Relaxed structures: P-3m1 Ho2O2Se(01-11) on Pm-3m SrTiO3(100)

2 cells of Ho2O2Se(01-11) on 4 of SrTiO3(100), with [2-1-10] along [010]; the film is strained by +4.0% and +3.0% in the plane and −2.3% along its normal. The learned potential PET-MAD placed the film on the substrate, for up to three pairs of terminations. DFT then relaxed up to 6 Å on each side of the interface, with the rest of the substrate held and the rest of the film rigid, and the same atoms of each slab alone.

The interface (28 Ho, 88 O, 14 Se, 20 Sr and 20 Ti atoms), relaxed in r2SCAN+rVV10:
170
Lattice="3.902 0 0 0 15.6079 0 0 0 51.2" pbc="T T F"
O 1.948 1.948 6.544
O 1.948 5.85 6.544
O 1.948 9.752 6.544
O 1.948 13.654 6.544
Sr 0.004 0.002 6.752
Sr 0.004 3.904 6.752
Sr 0.004 7.806 6.752
Sr 0.004 11.708 6.752
Ti 1.952 1.952 8.444
Ti 1.952 5.854 8.444
Ti 1.952 9.756 8.444
Ti 1.952 13.658 8.444
O 3.901 1.949 8.49
O 1.95 3.9 8.489
O 3.901 5.851 8.49
O 1.95 7.802 8.489
O 3.901 9.753 8.49
O 1.95 11.704 8.489
O 3.901 13.655 8.49
O 1.95 15.606 8.489
Sr 0.002 0.001 10.498
O 1.95 1.949 10.455
Sr 0.002 3.903 10.498
O 1.95 5.851 10.455
Sr 0.002 7.805 10.498
O 1.95 9.753 10.455
Sr 0.002 11.707 10.498
O 1.95 13.655 10.455
O 1.951 0 12.39
O 0 1.951 12.39
Ti 1.951 1.951 12.39
O 1.951 3.902 12.39
O 0 5.853 12.39
Ti 1.951 5.853 12.39
O 1.951 7.804 12.39
O 0 9.755 12.39
Ti 1.951 9.755 12.39
O 1.951 11.706 12.39
O 0 13.657 12.39
Ti 1.951 13.657 12.39
Sr 0 0 14.341
O 1.951 1.951 14.341
Sr 0 3.902 14.341
O 1.951 5.853 14.341
Sr 0 7.804 14.341
O 1.951 9.755 14.341
Sr 0 11.706 14.341
O 1.951 13.657 14.341
O 1.951 0 16.292
O 0 1.951 16.292
Ti 1.951 1.951 16.292
O 1.951 3.902 16.292
O 0 5.853 16.292
Ti 1.951 5.853 16.292
O 1.951 7.804 16.292
O 0 9.755 16.292
Ti 1.951 9.755 16.292
O 1.951 11.706 16.292
O 0 13.657 16.292
Ti 1.951 13.657 16.292
Sr 0 0 18.243
O 1.951 1.951 18.243
Sr 0 3.902 18.243
O 1.951 5.853 18.243
Sr 0 7.804 18.243
O 1.951 9.755 18.243
Sr 0 11.706 18.243
O 1.951 13.657 18.243
O 1.968 3.887 20.115
O 1.936 11.691 20.115
O 0.05 1.938 20.195
Ti 1.965 1.991 20.184
Ti 1.927 5.872 20.19
O 3.896 5.854 20.17
O 3.853 9.742 20.194
Ti 1.935 9.795 20.184
O 0.007 13.658 20.17
Ti 1.975 13.675 20.191
O 1.926 7.802 20.271
O 1.978 15.606 20.271
Sr 0.005 3.946 22.129
O 1.938 5.662 22.109
Sr 3.897 11.75 22.129
O 1.965 13.465 22.109
Sr 0.091 0.035 22.168
O 2.113 2.108 22.172
Sr 3.811 7.839 22.168
O 1.79 9.911 22.172
O 3.879 5.819 23.848
O 0.023 13.623 23.849
O 1.89 7.766 23.886
O 2.012 15.57 23.886
Ti 1.777 5.937 24.019
Ti 2.126 13.741 24.019
O 0.248 1.872 24.126
Ti 2.098 2.009 24.083
O 3.654 9.676 24.126
Ti 1.806 9.812 24.084
O 2.131 3.884 24.483
O 1.772 11.688 24.483
O 2.46 1.639 26.01
O 1.442 9.443 26.01
Ho 0.544 0.736 26.465
Ho 3.358 8.54 26.465
Se 1.238 6.237 26.606
Se 2.663 14.042 26.606
Ho 2.602 3.753 26.717
Ho 1.3 11.557 26.717
O 0.634 2.838 27.432
O 3.267 10.642 27.432
O 0.786 0.289 28.667
O 3.115 8.092 28.667
Ho 1.129 7.109 29.364
Ho 2.773 14.914 29.364
Se 2.892 4.727 29.464
Se 1.009 12.531 29.464
Ho 0.808 2.368 29.609
Ho 3.094 10.172 29.609
O 2.779 1.379 30.301
O 1.123 9.183 30.301
O 0.974 6.617 31.542
O 2.925 14.421 31.542
Ho 2.925 5.604 32.235
Ho 0.974 13.408 32.235
Se 0.974 3.262 32.36
Se 2.925 11.066 32.36
Ho 2.929 0.917 32.483
Ho 0.978 8.721 32.483
O 2.927 7.711 33.176
O 0.976 15.515 33.176
O 2.925 5.122 34.426
O 0.974 12.926 34.426
Ho 0.974 4.11 35.119
Ho 2.925 11.914 35.119
Se 2.925 1.768 35.243
Se 0.974 9.572 35.243
Ho 2.929 7.227 35.367
Ho 0.978 15.031 35.367
O 0.976 6.216 36.06
O 2.927 14.021 36.06
O 0.974 3.628 37.309
O 2.925 11.432 37.309
Ho 2.925 2.616 38.003
Ho 0.974 10.42 38.003
Se 0.974 0.274 38.127
Se 2.925 8.078 38.127
Ho 0.978 5.733 38.25
Ho 2.929 13.537 38.25
O 2.927 4.722 38.943
O 0.976 12.526 38.943
O 2.926 2.176 40.214
O 0.975 9.98 40.214
Ho 0.974 1.182 40.868
Ho 2.925 8.986 40.868
Se 0.973 6.603 41.015
Se 2.924 14.406 41.015
Ho 2.927 4.274 41.221
Ho 0.976 12.078 41.221
O 0.976 3.255 41.896
O 2.927 11.059 41.896
O 0.975 0.628 43.008
O 2.926 8.432 43.008
Ho 0.973 7.482 43.707
Ho 2.924 15.287 43.707
Ho 0.976 2.685 44.062
Ho 2.927 10.489 44.062
Se 2.925 5.166 44.163
Se 0.974 12.97 44.163
O 2.928 1.715 44.587
O 0.977 9.519 44.587

The strained slab of P-3m1 Ho2O2Se(01-11) alone (28 Ho, 28 O and 14 Se atoms), relaxed in r2SCAN+rVV10:
70
Lattice="3.902 0 0 0 15.6079 0 0 0 32" pbc="T T F"
O 2.927 1.814 6.776
O 0.976 9.618 6.776
Se 0.976 6.178 7.151
Se 2.927 13.982 7.151
Ho 0.976 0.872 7.267
Ho 2.927 8.676 7.267
Ho 2.927 3.854 7.612
Ho 0.976 11.658 7.612
O 0.976 2.915 8.292
O 2.927 10.719 8.292
O 0.976 0.291 9.405
O 2.927 8.095 9.405
Ho 0.976 7.084 10.055
Ho 2.927 14.888 10.055
Se 2.927 4.752 10.259
Se 0.976 12.555 10.259
Ho 0.976 2.357 10.408
Ho 2.927 10.161 10.408
O 2.927 1.368 11.05
O 0.976 9.172 11.05
O 0.975 6.622 12.297
O 2.926 14.426 12.297
Ho 2.925 5.61 12.991
Ho 0.974 13.414 12.991
Se 0.975 3.268 13.115
Se 2.926 11.072 13.115
Ho 2.929 0.923 13.238
Ho 0.978 8.727 13.238
O 2.928 7.716 13.931
O 0.977 15.52 13.931
O 2.926 5.128 15.181
O 0.975 12.932 15.181
Ho 0.974 4.116 15.874
Ho 2.925 11.92 15.874
Se 2.926 1.773 15.999
Se 0.975 9.577 15.999
Ho 2.929 7.233 16.122
Ho 0.978 15.037 16.122
O 0.977 6.222 16.815
O 2.928 14.026 16.815
O 0.975 3.634 18.065
O 2.926 11.438 18.065
Ho 2.925 2.621 18.758
Ho 0.974 10.425 18.758
Se 0.975 0.279 18.883
Se 2.926 8.083 18.883
Ho 0.978 5.738 19.006
Ho 2.929 13.542 19.006
O 2.928 4.728 19.699
O 0.977 12.532 19.699
O 2.927 2.182 20.969
O 0.976 9.986 20.969
Ho 0.975 1.187 21.623
Ho 2.926 8.991 21.623
Se 0.974 6.608 21.77
Se 2.925 14.412 21.77
Ho 2.928 4.279 21.976
Ho 0.977 12.083 21.976
O 0.977 3.26 22.651
O 2.928 11.064 22.651
O 0.976 0.633 23.763
O 2.927 8.437 23.763
Ho 0.974 7.488 24.462
Ho 2.925 15.292 24.462
Ho 0.977 2.691 24.817
Ho 2.928 10.495 24.817
Se 2.925 5.171 24.918
Se 0.974 12.975 24.918
O 2.928 1.721 25.342
O 0.977 9.525 25.342

The interface (28 Ho, 88 O, 14 Se, 20 Sr and 20 Ti atoms), relaxed in r2SCAN+rVV10:
170
Lattice="3.902 0 0 0 15.6079 0 0 0 51.84" pbc="T T F"
O 1.989 0.035 6.804
O 0.046 1.979 6.811
O 1.989 3.937 6.804
O 0.046 5.881 6.811
O 1.989 7.839 6.804
O 0.046 9.783 6.811
O 1.989 11.741 6.804
O 0.046 13.685 6.811
Ti 1.89 1.905 6.898
Ti 1.89 5.806 6.898
Ti 1.89 9.708 6.898
Ti 1.89 13.61 6.898
Sr 3.867 3.886 8.639
Sr 3.867 7.787 8.639
Sr 3.867 11.69 8.639
Sr 3.867 15.591 8.639
O 1.97 1.957 8.739
O 1.97 5.859 8.739
O 1.97 9.761 8.739
O 1.97 13.663 8.739
O 1.979 0.001 10.69
Ti 1.908 1.948 10.707
O 0.022 1.952 10.689
O 1.979 3.902 10.69
Ti 1.908 5.85 10.707
O 0.022 5.854 10.689
O 1.979 7.804 10.69
O 0.022 9.756 10.689
Ti 1.908 9.752 10.707
O 1.979 11.707 10.69
O 0.022 13.658 10.689
Ti 1.908 13.654 10.707
Sr 0 0 12.629
O 1.951 1.951 12.629
Sr 0 3.902 12.629
O 1.951 5.853 12.629
Sr 0 7.804 12.629
O 1.951 9.755 12.629
Sr 0 11.706 12.629
O 1.951 13.657 12.629
O 1.951 0 14.58
O 0 1.951 14.58
Ti 1.951 1.951 14.58
O 1.951 3.902 14.58
O 0 5.853 14.58
Ti 1.951 5.853 14.58
O 1.951 7.804 14.58
O 0 9.755 14.58
Ti 1.951 9.755 14.58
O 1.951 11.706 14.58
O 0 13.657 14.58
Ti 1.951 13.657 14.58
Sr 0 0 16.53
O 1.951 1.951 16.53
Sr 0 3.902 16.53
O 1.951 5.853 16.53
Sr 0 7.804 16.53
O 1.951 9.755 16.53
Sr 0 11.706 16.53
O 1.951 13.657 16.53
O 1.951 0 18.482
O 0 1.951 18.482
Ti 1.951 1.951 18.482
O 1.951 3.902 18.482
O 0 5.853 18.482
Ti 1.951 5.853 18.482
O 1.951 7.804 18.482
O 0 9.755 18.482
Ti 1.951 9.755 18.482
O 1.951 11.706 18.482
O 0 13.657 18.482
Ti 1.951 13.657 18.482
O 2.028 1.931 20.425
Sr 0.015 3.907 20.378
O 1.92 5.874 20.426
Sr 3.882 7.795 20.386
O 1.875 9.734 20.425
Sr 3.886 11.712 20.377
O 1.982 13.678 20.425
Sr 0.02 15.599 20.385
O 0.108 1.936 22.345
O 1.984 3.902 22.314
O 3.796 9.74 22.345
O 1.918 11.705 22.312
O 1.994 0.003 22.412
Ti 2.03 1.944 22.404
Ti 1.959 5.85 22.431
O 3.865 5.87 22.365
O 1.908 7.807 22.414
Ti 1.871 9.749 22.404
O 0.038 13.674 22.363
Ti 1.942 13.654 22.43
Sr 0.113 3.883 24.029
Sr 3.789 11.686 24.028
Sr 3.876 7.803 24.116
Sr 0.025 15.606 24.116
O 2.258 2.023 24.352
O 1.81 5.786 24.366
O 1.647 9.828 24.353
O 2.092 13.59 24.363
O 0.713 3.447 26.351
O 3.198 11.252 26.352
Ho 2.642 2.461 26.785
Ho 1.269 10.265 26.785
Se 0.902 0.044 26.925
Se 3.011 7.849 26.926
Ho 0.946 5.5 27.125
Ho 2.968 13.303 27.13
O 2.783 4.561 27.813
O 1.128 12.365 27.816
O 2.831 1.952 28.993
O 1.081 9.756 28.994
Ho 0.9 0.971 29.682
Ho 3.012 8.774 29.681
Se 0.964 6.397 29.818
Se 2.948 14.201 29.82
Ho 2.861 4.028 29.955
Ho 1.052 11.83 29.956
O 0.91 3.044 30.637
O 3.003 10.847 30.637
O 0.98 0.481 31.88
O 2.931 8.285 31.88
Ho 0.979 7.273 32.573
Ho 2.93 15.077 32.573
Se 2.93 4.931 32.698
Se 0.979 12.735 32.698
Ho 0.983 2.586 32.821
Ho 2.934 10.39 32.821
O 2.933 1.575 33.514
O 0.982 9.379 33.514
O 0.98 6.791 34.763
O 2.931 14.595 34.763
Ho 2.93 5.778 35.457
Ho 0.979 13.582 35.457
Se 0.979 3.436 35.581
Se 2.93 11.24 35.581
Ho 2.934 1.091 35.704
Ho 0.983 8.895 35.704
O 0.982 0.081 36.397
O 2.933 7.885 36.397
O 2.931 5.296 37.647
O 0.98 13.101 37.647
Ho 0.979 4.284 38.34
Ho 2.93 12.088 38.34
Se 2.93 1.942 38.465
Se 0.979 9.746 38.465
Ho 2.934 7.401 38.588
Ho 0.983 15.205 38.588
O 0.982 6.391 39.281
O 2.933 14.195 39.281
O 0.981 3.844 40.551
O 2.932 11.648 40.551
Ho 2.931 2.85 41.206
Ho 0.98 10.654 41.206
Se 0.979 0.467 41.352
Se 2.93 8.271 41.352
Ho 0.982 5.942 41.558
Ho 2.933 13.746 41.558
O 2.933 4.923 42.233
O 0.982 12.727 42.233
O 2.932 2.296 43.346
O 0.981 10.1 43.346
Ho 0.979 1.347 44.045
Ho 2.93 9.151 44.045
Ho 2.933 4.353 44.4
Ho 0.982 12.157 44.4
Se 0.979 6.834 44.5
Se 2.93 14.638 44.5
O 0.982 3.384 44.924
O 2.933 11.188 44.924
